Relaxed point defects in HgCa15O16 (Im-3m)

Each is one defect in a periodic cell, named by the atoms that it adds and removes. Nearby atoms may have rearranged, and its site needn't be the most stable one. Unless it was free, the lattice is the bulk crystal's, which may come from another functional.

O in place of one Ca atom (Ca29Hg2O33, charge -3, atomic moments summing to 0.9 μB), loosely relaxed in r2SCAN:
64
Lattice="0 0 -9.5954 0 9.5954 0 9.5954 0 0" pbc="T T T"
Ca 0.037 4.798 -9.566
O 2.442 4.799 -9.585
O 4.754 4.799 -7.413
O 0.028 4.8 -7.337
O 0.037 0.001 -7.187
O 4.834 0.001 -7.224
O 2.435 2.395 -7.21
Ca 4.844 2.448 -7.156
O 7.243 2.398 -7.215
Ca 2.364 4.796 -7.184
Ca 7.255 4.793 -7.228
O 2.432 7.198 -7.212
Ca 4.842 7.151 -7.157
O 7.241 7.19 -7.21
Ca 2.425 9.594 -7.203
Ca 7.242 9.591 -7.156
Ca 0.036 2.46 -7.136
Ca 0.033 7.141 -7.137
O 6.518 4.796 -5.101
O 2.445 0.001 -4.813
O 7.235 0.008 -4.803
O 0.086 2.209 -4.836
O 4.801 2.24 -4.798
Ca 2.383 2.401 -4.809
Ca 7.341 2.635 -4.792
O 2.394 4.799 -4.788
Hg 4.486 4.797 -4.837
Ca 7.347 6.951 -4.787
Ca 2.383 7.197 -4.811
O 0.087 7.385 -4.834
O 4.805 7.353 -4.799
Ca 0.005 9.594 -4.805
Ca 4.871 9.594 -4.81
O 8.441 4.793 -4.22
Ca 7.254 -0.001 -2.451
Ca 4.838 2.41 -2.451
Ca 0.023 2.546 -2.527
Ca 0.023 7.052 -2.523
Ca 4.837 7.183 -2.453
O 0.034 0 -2.445
Ca 2.406 0.001 -2.424
O 4.832 -0.001 -2.389
O 2.438 2.395 -2.409
O 7.22 2.395 -2.387
Ca 2.408 4.798 -2.408
Ca 7.224 4.797 -2.375
O 2.438 7.201 -2.41
O 7.22 7.198 -2.385
O 4.823 4.797 -2.266
O 0.168 4.799 -2.131
Hg 0.028 0.002 -0.034
O 2.525 0.002 -0.014
O 7.141 -0.001 -0.004
O 0.03 2.434 -0.005
Ca 2.414 2.399 -0.014
O 4.83 2.376 -0.013
Ca 7.243 2.376 -0.009
Ca 4.817 4.796 -0.017
O 7.221 4.798 0
O 0.035 7.162 -0.004
Ca 2.42 7.2 -0.016
O 4.836 7.216 -0.014
Ca 7.249 7.218 -0.006
Ca 4.835 9.594 -0.007

O in place of one Hg atom (Ca30HgO33, charge -2), loosely relaxed in r2SCAN:
64
Lattice="0 0 -9.5954 0 9.5954 0 9.5954 0 0" pbc="T T T"
O 9.516 0.249 -8.219
Ca 2.342 0.003 -7.318
Ca 7.272 0.003 -7.323
Ca 0.002 2.364 -7.286
O 4.8 4.796 -7.295
Ca 0 7.2 -7.297
O 2.396 2.392 -7.224
Ca 4.802 2.383 -7.247
O 7.199 2.398 -7.218
O 0.003 4.799 -7.211
Ca 2.401 4.792 -7.244
Ca 7.2 4.793 -7.245
O 2.393 7.2 -7.235
Ca 4.801 7.209 -7.246
O 7.207 7.2 -7.227
O 4.795 9.594 -7.216
O 0.027 9.503 -6.782
O 4.799 2.334 -4.839
O 0.002 2.407 -4.812
Ca 2.39 2.377 -4.828
Ca 7.209 2.378 -4.827
Ca 0.003 4.795 -4.819
O 2.341 4.793 -4.839
Hg 4.802 4.794 -4.831
O 7.26 4.796 -4.839
O 0.004 7.176 -4.809
Ca 2.389 7.211 -4.832
Ca 7.215 7.211 -4.825
O 4.802 7.255 -4.84
O 2.413 9.592 -4.811
Ca 4.799 9.592 -4.83
O 7.188 9.593 -4.815
Ca 0.004 9.587 -4.659
O 0.002 0.001 -2.481
O 0.004 4.805 -2.454
O 4.796 9.589 -2.455
Ca 0.002 2.353 -2.356
O 2.408 2.399 -2.436
Ca 4.801 2.38 -2.421
O 7.192 2.402 -2.435
Ca 2.394 4.791 -2.424
O 4.802 4.792 -2.378
Ca 7.21 4.793 -2.423
O 2.407 7.183 -2.438
Ca 4.8 7.202 -2.426
O 7.193 7.185 -2.433
Ca 2.357 9.589 -2.354
Ca 7.243 9.591 -2.357
Ca 0.003 7.246 -2.347
O 0.005 2.611 -0.074
O 2.581 9.588 -0.051
O 6.998 9.583 -0.067
Ca 2.319 2.33 -0.036
Ca 7.285 2.316 -0.032
O 4.799 2.413 -0.031
Ca 0.001 4.807 -0.039
O 2.423 4.8 -0.031
Ca 4.802 4.786 -0.041
O 7.178 4.795 -0.031
O 0.003 7.026 -0.034
O 4.798 7.166 -0.033
Ca 2.341 7.259 -0.041
Ca 7.258 7.261 -0.034
Ca 4.795 9.592 -0.036

O in place of one Hg atom (Ca30HgO33, charge -4), loosely relaxed in r2SCAN:
64
Lattice="0 0 -9.5954 0 9.5954 0 9.5954 0 0" pbc="T T T"
O 8.622 0.98 -8.624
Ca 0.015 2.259 -7.342
O 4.793 4.803 -7.273
Ca 0.03 7.229 -7.252
Ca 2.362 9.567 -7.255
Ca 7.345 9.581 -7.345
O 2.445 2.385 -7.213
Ca 4.82 2.373 -7.223
O 0.021 4.799 -7.2
Ca 2.401 4.767 -7.239
Ca 7.221 4.774 -7.226
O 2.459 7.137 -7.204
Ca 4.828 7.195 -7.237
O 7.211 7.15 -7.211
O 4.798 9.574 -7.2
O 7.055 2.54 -7.056
O 0.246 9.348 -6.796
O 4.793 2.324 -4.795
O 0.022 2.399 -4.8
Ca 2.402 2.361 -4.831
Ca 7.222 2.371 -4.822
Ca 0.015 4.771 -4.828
O 2.36 4.783 -4.817
Hg 4.823 4.773 -4.825
O 7.27 4.803 -4.795
O 0.009 7.124 -4.755
Ca 2.388 7.209 -4.824
O 4.812 7.239 -4.815
Ca 7.232 7.196 -4.828
O 2.471 9.586 -4.757
Ca 4.826 9.581 -4.827
O 7.198 9.574 -4.8
Ca 0.01 9.586 -4.732
O 2.459 2.396 -2.461
O 0.01 4.842 -2.475
O 7.198 7.138 -2.46
O 0.018 9.577 -2.514
O 4.756 9.585 -2.473
Ca 0.029 2.342 -2.367
Ca 4.828 2.36 -2.404
O 7.21 2.387 -2.446
Ca 2.388 4.777 -2.392
O 4.813 4.782 -2.359
Ca 7.233 4.769 -2.403
O 2.42 7.175 -2.426
Ca 4.817 7.207 -2.391
Ca 7.252 9.567 -2.368
Ca 0.003 7.252 -2.343
Ca 2.345 9.592 -2.346
O 0.252 2.804 -0.25
O 6.799 9.349 -0.248
Ca 2.364 2.344 -0.031
Ca 7.342 2.258 -0.016
O 4.799 2.397 -0.023
O 2.472 4.843 -0.014
Ca 4.826 4.771 -0.016
O 7.199 4.798 -0.024
Ca 0.011 4.868 -0.014
O 0.015 7.094 -0.017
O 4.755 7.124 -0.013
Ca 7.249 7.229 -0.03
Ca 2.343 7.254 -0.009
O 2.51 9.58 -0.019
Ca 4.733 9.584 -0.014

O in place of one Hg atom (Ca30HgO33, charge -1, atomic moments summing to 0.9 μB), loosely relaxed in r2SCAN:
64
Lattice="0 0 -9.5954 0 9.5954 0 9.5954 0 0" pbc="T T T"
O 9.452 0.285 -8.327
Ca 7.185 0.015 -7.279
O 4.798 4.793 -7.292
Ca 0.009 7.141 -7.273
Ca 2.412 9.584 -7.303
O 2.379 2.381 -7.224
Ca 4.793 2.395 -7.231
O 7.195 2.403 -7.214
Ca 9.581 2.446 -7.25
O 0.001 4.793 -7.207
Ca 2.413 4.791 -7.233
Ca 7.183 4.802 -7.23
O 2.395 7.196 -7.228
Ca 4.803 7.193 -7.233
O 7.215 7.211 -7.226
O 4.8 9.592 -7.214
O 0.006 9.529 -6.938
O 7.199 -0.001 -4.831
O 4.799 2.33 -4.83
O 0.001 2.396 -4.828
Ca 2.4 2.383 -4.825
Ca 7.198 2.388 -4.82
Ca 0.005 4.799 -4.806
O 2.336 4.791 -4.831
Hg 4.8 4.795 -4.82
O 7.267 4.795 -4.829
O 0.004 7.192 -4.835
Ca 2.397 7.201 -4.826
Ca 7.207 7.204 -4.824
O 4.802 7.257 -4.831
O 2.402 9.592 -4.839
Ca 4.8 9.59 -4.822
Ca 0.008 9.593 -4.713
O 0.002 9.593 -2.528
O 4.807 9.59 -2.453
Ca 0.006 2.343 -2.37
O 2.402 2.397 -2.433
Ca 4.801 2.384 -2.416
O 7.203 2.395 -2.427
O 0.005 4.789 -2.443
Ca 2.4 4.794 -2.417
O 4.803 4.79 -2.374
Ca 7.205 4.793 -2.417
Ca 0.004 7.247 -2.352
O 2.402 7.188 -2.435
Ca 4.801 7.198 -2.417
O 7.201 7.189 -2.432
Ca 2.357 9.589 -2.358
Ca 7.247 9.589 -2.374
Ca 0.009 4.808 -0.051
Ca 4.799 9.583 -0.051
Ca 2.361 2.331 -0.035
Ca 7.249 2.34 -0.026
O 4.808 2.408 -0.021
O 0.008 2.578 -0.019
O 2.418 4.79 -0.022
Ca 4.801 4.79 -0.042
O 7.189 4.786 -0.021
O 0.001 7.027 -0.007
Ca 2.355 7.249 -0.037
O 4.806 7.169 -0.022
Ca 7.253 7.234 -0.034
O 2.588 9.591 -0.034
O 7.032 9.587 -0.034

O in place of one Hg atom (Ca30HgO33, charge -3, atomic moments summing to 0.9 μB), loosely relaxed in r2SCAN:
64
Lattice="0 0 -9.5954 0 9.5954 0 9.5954 0 0" pbc="T T T"
Ca 7.446 2.214 -9.592
O 9.391 0.877 -8.673
Ca 7.461 0.007 -7.399
O 4.799 4.788 -7.279
Ca 2.217 9.588 -7.327
Ca 4.809 2.349 -7.244
Ca 0.022 2.431 -7.182
O 2.406 2.403 -7.199
O 7.179 2.42 -7.183
O 0.005 4.793 -7.194
Ca 2.424 4.783 -7.237
Ca 7.181 4.778 -7.233
Ca 0.008 7.167 -7.24
O 2.418 7.159 -7.219
Ca 4.809 7.233 -7.243
O 7.196 7.166 -7.222
O 4.76 9.589 -7.213
O 0.038 9.318 -6.8
O 4.798 2.324 -4.809
O 0.004 2.407 -4.811
Ca 2.421 2.361 -4.818
Ca 7.183 2.362 -4.824
Ca 0.004 4.804 -4.795
O 2.349 4.782 -4.82
Hg 4.808 4.783 -4.821
O 7.258 4.786 -4.813
Ca 2.387 7.21 -4.829
O 4.804 7.242 -4.827
Ca 7.221 7.217 -4.831
O 2.426 9.588 -4.785
Ca 4.808 9.582 -4.849
O 7.186 9.591 -4.797
O 0.006 7.129 -4.748
Ca 0.004 9.573 -4.703
O 0.007 4.839 -2.466
O 0.002 9.59 -2.491
O 4.79 9.574 -2.453
Ca 0.008 2.355 -2.429
O 2.417 2.387 -2.44
Ca 4.807 2.356 -2.368
O 7.195 2.38 -2.429
Ca 2.393 4.776 -2.395
O 4.806 4.774 -2.362
Ca 7.219 4.769 -2.389
O 2.413 7.172 -2.43
Ca 4.8 7.192 -2.411
O 7.185 7.166 -2.43
Ca 2.352 9.58 -2.354
Ca 7.242 9.573 -2.366
Ca -0.001 7.258 -2.337
O 0.036 2.775 -0.263
O 2.555 9.549 -0.051
O 6.945 9.512 -0.094
Ca 2.233 2.277 -0.016
O 4.772 2.389 -0.009
O 2.426 4.808 -0.015
Ca 4.806 4.754 -0.022
O 7.185 4.794 -0.01
Ca 0.005 4.881 -0.032
O -0.001 7.094 -0.007
O 4.788 7.147 -0.028
Ca 2.348 7.245 -0.024
Ca 7.24 7.234 -0.025
Ca 4.765 9.592 -0.007

Ca in place of one O atom (Ca31Hg2O31, charge +2), loosely relaxed in r2SCAN:
64
Lattice="0 0 -9.5954 0 9.5954 0 9.5954 0 0" pbc="T T T"
Ca 2.247 2.602 -9.59
Ca 2.227 6.961 -9.588
Ca 5.746 0.044 -9.517
O 4.662 0 -7.443
O 4.748 4.799 -7.309
O 2.36 2.379 -7.221
Ca 4.745 2.382 -7.216
O 7.131 2.362 -7.236
Ca 9.559 2.396 -7.204
Ca 2.364 4.795 -7.153
Ca 7.146 4.799 -7.183
O 9.557 4.798 -7.182
O 2.362 7.222 -7.23
Ca 4.748 7.216 -7.219
O 7.133 7.229 -7.23
Ca 9.558 7.2 -7.204
Ca 7.345 9.592 -7.117
Ca 2.254 0.005 -7.007
O 9.568 0.001 -7.012
O 2.393 0.001 -4.818
Ca 4.781 0.001 -4.819
O 7.117 0 -4.799
Ca 9.519 0.001 -4.806
O 4.747 2.291 -4.799
Ca 2.363 2.445 -4.805
Ca 7.145 2.417 -4.799
O 9.557 2.418 -4.802
O 2.327 4.8 -4.797
Hg 4.772 4.798 -4.799
O 7.178 4.798 -4.802
Ca 9.542 4.799 -4.801
Ca 2.364 7.154 -4.804
Ca 7.146 7.178 -4.799
O 9.559 7.179 -4.801
O 4.747 7.306 -4.799
Ca 2.221 0.007 -2.651
O 9.552 0.002 -2.601
Ca 7.318 9.593 -2.459
O 2.363 2.362 -2.371
Ca 4.751 2.377 -2.382
O 7.134 2.371 -2.372
Ca 9.557 2.396 -2.4
Ca 2.363 4.796 -2.444
Ca 7.145 4.799 -2.421
O 9.56 4.799 -2.421
O 2.366 7.244 -2.357
Ca 4.755 7.218 -2.383
O 7.136 7.222 -2.376
Ca 9.556 7.203 -2.397
O 4.746 4.799 -2.29
O 4.657 0.001 -2.124
Ca 3.458 9.529 -0.116
Hg 0.543 0 -0.007
O 4.653 2.131 -0.002
Ca 7.339 2.474 -0.008
O 9.564 2.589 -0.004
O 2.394 4.788 -0.003
Ca 4.78 4.789 -0.002
O 7.116 4.799 -0.004
Ca 9.519 4.794 -0.004
O 9.555 6.999 -0.003
Ca 7.325 7.135 -0.007
O 4.653 7.479 -0.002
O 7.756 9.593 -0.005

Ca in place of one O atom (Ca31Hg2O31, charge +4), loosely relaxed in r2SCAN:
64
Lattice="0 0 -9.5954 0 9.5954 0 9.5954 0 0" pbc="T T T"
Ca 2.444 2.558 -9.581
O 2.429 4.708 -9.59
Ca 4.879 4.781 -9.593
O 4.806 7.226 -9.576
Ca 7.232 7.18 -9.594
Ca 2.611 6.794 -9.456
Hg 9.018 0.563 -9.055
O 4.797 4.802 -7.275
O 4.765 0.002 -7.24
O 2.41 2.373 -7.226
Ca 4.82 2.419 -7.178
O 7.244 2.361 -7.241
O 0.034 4.819 -7.201
Ca 7.2 4.813 -7.174
Ca 0.002 7.181 -7.192
O 2.419 7.24 -7.24
Ca 4.837 7.177 -7.16
O 7.208 7.215 -7.197
Ca 0.036 2.527 -7.071
Ca 2.436 4.77 -7.119
O 0.076 9.579 -7.094
Ca 7.088 9.564 -7.061
Ca 2.443 0.019 -7.039
O 2.427 0.009 -4.889
Ca 4.879 0.007 -4.819
Ca 9.572 -0.001 -4.782
O 4.798 2.324 -4.796
O 0.034 2.399 -4.78
Ca 7.199 2.424 -4.787
Ca 2.436 2.479 -4.828
O 2.342 4.822 -4.777
Hg 4.839 4.808 -4.791
O 7.268 4.797 -4.802
Ca 9.592 4.793 -4.808
O 0.025 7.196 -4.82
Ca 2.417 7.167 -4.839
Ca 7.17 7.166 -4.806
O 4.774 7.286 -4.776
O 7.208 9.594 -4.78
Ca 2.605 0.14 -2.8
Ca 9.481 7.037 -2.564
O 4.804 0.022 -2.372
Ca 7.232 0.005 -2.417
Ca 0.003 2.409 -2.419
O 2.42 2.359 -2.362
Ca 4.834 2.436 -2.423
O 7.208 2.401 -2.383
O 0.025 4.78 -2.406
Ca 2.417 4.761 -2.432
Ca 7.169 4.794 -2.434
Ca 4.828 7.208 -2.391
O 7.198 7.194 -2.406
O 0.075 9.572 -2.44
O 4.774 4.822 -2.313
O 2.35 7.426 -2.168
Ca 1.139 8.765 -0.823
Ca 4.937 0 -0.002
O 4.764 2.359 -0.001
O 0.084 2.514 -0.022
Ca 7.079 2.544 -0.037
O 7.207 4.818 -0.005
Ca 9.572 4.818 -0.006
O 0.07 7.152 -0.026
O 7.08 9.567 -0.024

Ca in place of one O atom (Ca31Hg2O31, charge -2), loosely relaxed in r2SCAN:
64
Lattice="0 0 -9.5954 0 9.5954 0 9.5954 0 0" pbc="T T T"
Ca 4.816 0.019 -9.56
Ca 7.242 2.366 -9.557
O 9.496 2.676 -9.592
Ca 0.02 4.818 -9.561
Ca 2.369 7.242 -9.558
O 7.199 4.821 -9.529
O 9.542 6.953 -9.506
O 4.821 7.2 -9.529
Ca 7.184 7.185 -9.539
O 6.95 9.541 -9.509
Ca 2.963 2.964 -9.238
Hg 9.254 9.257 -9.17
O 4.323 4.324 -7.782
Ca 9.566 2.343 -7.185
Ca 2.342 9.562 -7.184
O 7.219 2.387 -7.13
Ca 7.224 4.779 -7.128
O 9.563 4.806 -7.131
O 2.389 7.218 -7.13
Ca 4.781 7.225 -7.127
O 7.169 7.169 -7.123
Ca 9.574 7.192 -7.072
O 4.804 9.565 -7.133
Ca 7.191 9.573 -7.071
Ca 4.907 2.346 -7.048
Ca 2.345 4.905 -7.048
O 9.547 9.547 -6.772
Hg 4.888 4.889 -5.155
O 2.444 0.023 -4.78
Ca 4.857 0.038 -4.76
O 0.021 2.445 -4.78
Ca 0.037 4.859 -4.763
Ca 0.035 0.036 -4.651
O 7.228 0.023 -4.689
O 4.806 2.237 -4.709
Ca 2.452 2.454 -4.707
Ca 7.179 2.456 -4.748
O 2.235 4.807 -4.705
O 7.473 4.785 -4.674
O 0.022 7.228 -4.688
Ca 2.455 7.181 -4.748
Ca 7.173 7.174 -4.724
O 4.786 7.473 -4.679
Ca 9.491 2.63 -2.537
Ca 2.628 9.493 -2.535
O 4.888 0.013 -2.374
O 0.188 0.19 -2.437
O 7.234 2.435 -2.383
Ca 4.853 2.45 -2.405
Ca 7.197 4.846 -2.398
O 0.011 4.89 -2.373
Ca 2.447 4.856 -2.404
O 2.434 7.235 -2.384
Ca 4.845 7.201 -2.398
Ca 7.263 0.032 -2.289
O 2.435 2.438 -2.294
O 4.826 4.829 -2.319
O 7.232 7.232 -2.336
Ca 0.032 7.266 -2.288
Ca 1.243 1.245 -0.739
O 4.981 2.346 -0.093
Ca 4.937 4.939 -0.108
O 2.346 4.982 -0.092
O 2.675 9.496 -0.004

Ca in place of one O atom (Ca31Hg2O31, charge -4, atomic moments summing to 2.2 μB), relaxed in r2SCAN:
64
Lattice="0 0 -9.5954 0 9.5954 0 9.5954 0 0" pbc="T T T"
Ca 4.837 0.011 -9.588
Ca 0.008 4.838 -9.591
Hg 0.124 0.128 -9.474
O 4.888 4.889 -7.507
Ca 2.415 2.403 -7.221
Ca 4.999 2.443 -7.151
O 7.201 2.399 -7.197
Ca 9.411 2.357 -7.241
Ca 7.171 4.837 -7.193
O 9.561 4.833 -7.201
Ca 2.44 4.995 -7.154
O 2.4 7.198 -7.198
Ca 4.837 7.172 -7.191
O 7.197 7.196 -7.201
Ca 9.559 7.224 -7.209
Ca 2.354 9.403 -7.239
O 4.829 9.567 -7.201
Ca 7.223 9.556 -7.208
O 9.501 9.501 -6.892
Hg 4.673 4.672 -4.924
Ca 0.009 0.01 -4.761
Ca 7.172 2.41 -4.76
O 9.559 2.401 -4.764
O 7.37 4.815 -4.788
Ca 9.558 4.787 -4.813
Ca 2.406 7.174 -4.761
Ca 7.172 7.175 -4.789
O 9.578 7.198 -4.785
O 4.809 7.368 -4.791
O 2.4 9.563 -4.766
Ca 4.79 9.556 -4.809
O 7.197 9.582 -4.785
O 4.894 2.09 -4.709
O 2.093 4.898 -4.705
Ca 2.438 2.44 -4.617
O 9.583 9.585 -2.574
O 2.4 2.398 -2.408
Ca 4.836 2.41 -2.43
O 7.197 2.4 -2.399
Ca 9.559 2.392 -2.376
Ca 2.405 4.835 -2.429
Ca 7.172 4.811 -2.429
O 9.578 4.816 -2.402
O 2.401 7.195 -2.4
Ca 4.811 7.174 -2.428
O 7.198 7.197 -2.402
Ca 9.586 7.224 -2.378
Ca 2.39 9.555 -2.377
O 4.812 9.582 -2.402
Ca 7.22 9.583 -2.377
O 4.808 4.812 -2.23
Ca 2.353 2.359 -0.208
O 9.502 2.709 -0.095
O 2.706 9.502 -0.096
O 4.825 2.399 -0.031
Ca 7.222 2.394 -0.041
O 2.4 4.827 -0.032
Ca 4.791 4.791 -0.042
O 7.196 4.816 -0.02
O 9.583 7.027 -0.016
Ca 2.39 7.223 -0.041
O 4.813 7.197 -0.019
Ca 7.219 7.224 -0.016
O 7.025 9.584 -0.017

Ca in place of one O atom (Ca31Hg2O31, charge +3, atomic moments summing to 0.4 μB), loosely relaxed in r2SCAN:
64
Lattice="0 0 -9.5954 0 9.5954 0 9.5954 0 0" pbc="T T T"
Ca 4.918 0.016 -9.582
O 7.13 0.025 -9.574
O 4.773 2.374 -9.588
Ca 2.407 2.504 -9.578
O 2.439 4.717 -9.58
Ca 4.877 4.762 -9.585
O 7.202 4.822 -9.594
Ca 9.578 4.824 -9.594
O 4.826 7.221 -9.577
Ca 7.236 7.2 -9.584
Ca 2.633 6.825 -9.42
Hg 9.223 0.508 -9.091
O 4.794 4.813 -7.265
O 4.773 0.011 -7.224
O 2.396 2.393 -7.205
Ca 4.812 2.422 -7.177
O 7.221 2.4 -7.2
O 0.023 4.823 -7.188
Ca 7.194 4.82 -7.176
Ca 0.002 7.192 -7.193
O 2.421 7.213 -7.207
Ca 4.838 7.194 -7.156
O 7.205 7.221 -7.195
Ca 2.408 0.021 -7.095
Ca 7.134 0.004 -7.1
Ca 0.01 2.519 -7.081
Ca 2.428 4.769 -7.123
O 0.004 9.588 -7.015
O 2.439 0.019 -4.882
Ca 4.877 0.014 -4.837
O 7.202 0.006 -4.777
Ca 9.577 0.006 -4.774
O 4.794 2.335 -4.786
O 0.023 2.411 -4.777
Ca 7.193 2.424 -4.78
Ca 2.427 2.475 -4.83
O 2.339 4.822 -4.777
Hg 4.83 4.808 -4.79
O 7.263 4.809 -4.791
Ca 9.589 4.78 -4.82
O 0.01 7.182 -4.829
Ca 2.418 7.177 -4.818
Ca 7.162 7.185 -4.82
O 4.782 7.287 -4.778
Ca 2.633 0.178 -2.773
Ca 9.433 6.99 -2.608
O 0.054 9.582 -2.492
O 4.826 0.022 -2.378
Ca 7.235 0.015 -2.399
Ca 0.002 2.406 -2.407
O 2.421 2.392 -2.386
Ca 4.838 2.443 -2.405
O 7.205 2.404 -2.379
O 0.01 4.77 -2.418
Ca 2.418 4.78 -2.422
Ca 7.161 4.78 -2.415
Ca 4.827 7.204 -2.395
O 7.189 7.195 -2.404
O 4.782 4.82 -2.312
O 2.372 7.326 -2.272
Ca 1.14 8.622 -0.977
Ca 7.134 2.498 -0.002
O 0.004 2.583 -0.011
O 0.054 7.107 -0.018

Ca in place of one O atom (Ca31Hg2O31, charge -3, atomic moments summing to 0.5 μB), loosely relaxed in r2SCAN:
64
Lattice="0 0 -9.5954 0 9.5954 0 9.5954 0 0" pbc="T T T"
O 4.752 2.389 -9.563
O 2.387 4.769 -9.584
O 7.173 4.799 -9.591
Ca 9.587 4.825 -9.594
O 4.806 7.179 -9.589
Ca 4.817 9.59 -9.59
Hg 0.067 0.07 -9.521
O 4.761 4.758 -7.482
Ca 9.367 2.405 -7.277
Ca 2.395 9.352 -7.28
Ca 2.432 2.374 -7.204
O 7.205 2.404 -7.2
Ca 7.151 4.85 -7.176
O 9.543 4.85 -7.202
Ca 4.836 7.145 -7.174
O 2.396 7.196 -7.202
O 7.191 7.204 -7.2
Ca 9.548 7.242 -7.224
O 4.842 9.552 -7.2
Ca 7.249 9.557 -7.223
Ca 5.053 2.401 -7.116
Ca 2.395 5.03 -7.122
O 0.039 0.037 -6.917
Hg 4.733 4.73 -4.878
Ca 0.021 0.026 -4.779
O 2.409 0.036 -4.824
O 0.037 2.413 -4.823
O 7.403 4.796 -4.793
Ca 9.576 4.81 -4.813
Ca 2.416 7.191 -4.753
Ca 7.177 7.169 -4.786
O 9.592 7.223 -4.808
O 4.8 7.402 -4.793
Ca 4.804 9.575 -4.807
O 7.215 9.59 -4.809
O 4.89 2.118 -4.73
Ca 7.193 2.414 -4.748
O 2.12 4.9 -4.722
Ca 2.482 2.491 -4.568
O 0.011 0.008 -2.603
O 2.394 2.403 -2.402
Ca 4.84 2.402 -2.417
O 7.191 2.406 -2.401
Ca 9.543 2.393 -2.389
Ca 7.164 4.821 -2.431
O 9.583 4.809 -2.404
Ca 2.406 4.853 -2.416
O 2.396 7.202 -2.406
Ca 4.807 7.155 -2.428
O 7.192 7.205 -2.403
Ca 9.578 7.231 -2.374
Ca 2.397 9.551 -2.388
O 4.815 9.58 -2.402
Ca 7.236 9.59 -2.374
O 4.793 4.784 -2.2
Ca 2.307 2.316 -0.238
Ca 7.205 2.381 -0.055
O 9.501 2.683 -0.077
Ca 2.385 7.2 -0.059
O 2.68 9.5 -0.078
O 6.99 0 -0.011
Ca 4.772 4.779 -0.025
O 0.002 6.998 -0.011
Ca 7.223 7.217 -0.021

Hg in place of one O atom (Ca30Hg3O31, charge +2), loosely relaxed in r2SCAN:
64
Lattice="0 0 -9.5954 0 9.5954 0 9.5954 0 0" pbc="T T T"
O 4.792 4.798 -7.273
O 0.02 0.001 -7.176
O 4.776 0 -7.203
Ca 0.008 2.39 -7.211
O 2.408 2.376 -7.222
Ca 4.804 2.412 -7.189
O 7.199 2.386 -7.212
O 0.016 4.798 -7.215
Ca 7.203 4.798 -7.177
Ca 0.008 7.206 -7.212
O 2.41 7.219 -7.222
Ca 4.808 7.184 -7.19
O 7.2 7.207 -7.211
Ca 2.406 4.797 -7.142
Ca 7.169 9.594 -7.15
Ca 2.443 0 -6.928
O 2.399 -0.001 -4.8
Ca 4.855 0 -4.801
O 7.197 -0.001 -4.8
Ca 9.549 0 -4.802
O 4.791 2.326 -4.803
O 0.015 2.385 -4.802
Ca 7.201 2.422 -4.801
Ca 2.405 2.456 -4.802
O 2.325 4.798 -4.8
Hg 4.831 4.797 -4.8
O 7.269 4.797 -4.802
Ca 9.584 4.797 -4.803
Ca 2.405 7.139 -4.802
O 0.015 7.211 -4.803
Ca 7.201 7.172 -4.801
O 4.79 7.269 -4.803
Ca 2.441 9.593 -2.67
Ca 2.404 4.797 -2.457
O 4.773 0 -2.399
Ca 0.009 2.388 -2.393
O 2.408 2.375 -2.38
Ca 4.806 2.411 -2.416
O 7.2 2.388 -2.392
O 0.014 4.796 -2.389
Ca 7.2 4.798 -2.428
Ca 0.006 7.205 -2.395
O 2.409 7.216 -2.382
Ca 4.808 7.185 -2.415
O 7.2 7.206 -2.393
O 0.02 9.594 -2.43
Ca 7.169 9.594 -2.449
O 4.79 4.798 -2.329
Hg 2.035 0.006 -0.001
Ca 4.886 0 -0.003
O 0.02 2.423 -0.004
O 4.776 2.395 -0.004
Ca 7.169 2.446 -0.005
Ca 2.444 2.671 -0.003
O 2.399 4.8 -0.002
Ca 4.854 4.797 -0.004
O 7.197 4.796 -0.004
Ca 9.55 4.799 -0.005
Ca 2.439 6.929 -0.005
Ca 7.169 7.147 -0.005
O 0.018 7.17 -0.006
O 4.773 7.2 -0.004
O 6.996 9.591 -0.007
Hg 9.094 9.593 -0.002

Hg in place of one O atom (Ca30Hg3O31, charge -2), loosely relaxed in r2SCAN:
64
Lattice="0 0 -9.5954 0 9.5954 0 9.5954 0 0" pbc="T T T"
O 7.028 0.002 -9.58
O 4.755 2.393 -9.554
O 2.388 4.759 -9.553
O 7.186 4.804 -9.594
Ca 9.586 4.829 -9.582
O 9.593 7.033 -9.58
Ca 4.823 9.592 -9.581
Hg 0.106 0.111 -9.476
O 4.85 4.856 -7.475
Ca 9.302 2.336 -7.253
O 4.754 0.028 -7.187
Hg 2.384 2.386 -7.183
O 7.176 2.395 -7.186
O 0.025 4.758 -7.187
Ca 7.17 4.846 -7.182
O 2.39 7.192 -7.187
Ca 4.84 7.174 -7.18
O 7.187 7.191 -7.186
Ca 9.535 7.206 -7.19
Ca 2.335 9.318 -7.249
Ca 7.201 9.537 -7.188
Ca 5.051 2.457 -7.131
Ca 2.454 5.067 -7.134
O 9.517 9.522 -6.907
Hg 4.688 4.69 -4.898
O 2.388 0.029 -4.825
Ca 9.589 0 -4.757
O 0.026 2.395 -4.826
O 7.357 4.79 -4.793
Ca 9.557 4.786 -4.793
Ca 7.166 7.169 -4.771
O 9.581 7.191 -4.781
O 4.784 7.361 -4.794
Ca 4.783 9.56 -4.79
O 7.186 9.586 -4.78
O 4.849 2.113 -4.721
Ca 7.169 2.4 -4.736
O 2.112 4.854 -4.721
Ca 2.395 7.174 -4.737
Ca 2.454 2.455 -4.515
O 9.591 0.001 -2.553
O 2.388 2.393 -2.389
Ca 4.841 2.398 -2.405
O 7.188 2.395 -2.391
Ca 9.535 2.39 -2.373
Ca 2.392 4.845 -2.404
Ca 7.165 4.812 -2.417
O 9.578 4.802 -2.389
O 2.39 7.191 -2.391
Ca 4.806 7.167 -2.416
O 7.188 7.193 -2.39
Ca 9.57 7.218 -2.367
Ca 2.386 9.538 -2.374
O 4.797 9.582 -2.387
Ca 7.212 9.574 -2.366
O 4.781 4.786 -2.226
Ca 2.337 2.34 -0.263
O 9.516 2.681 -0.057
O 2.675 9.519 -0.058
Ca 7.201 2.392 -0.045
Ca 4.787 4.792 -0.027
Ca 2.387 7.206 -0.044
O 4.799 7.192 0.001
Ca 7.213 7.219 -0.008
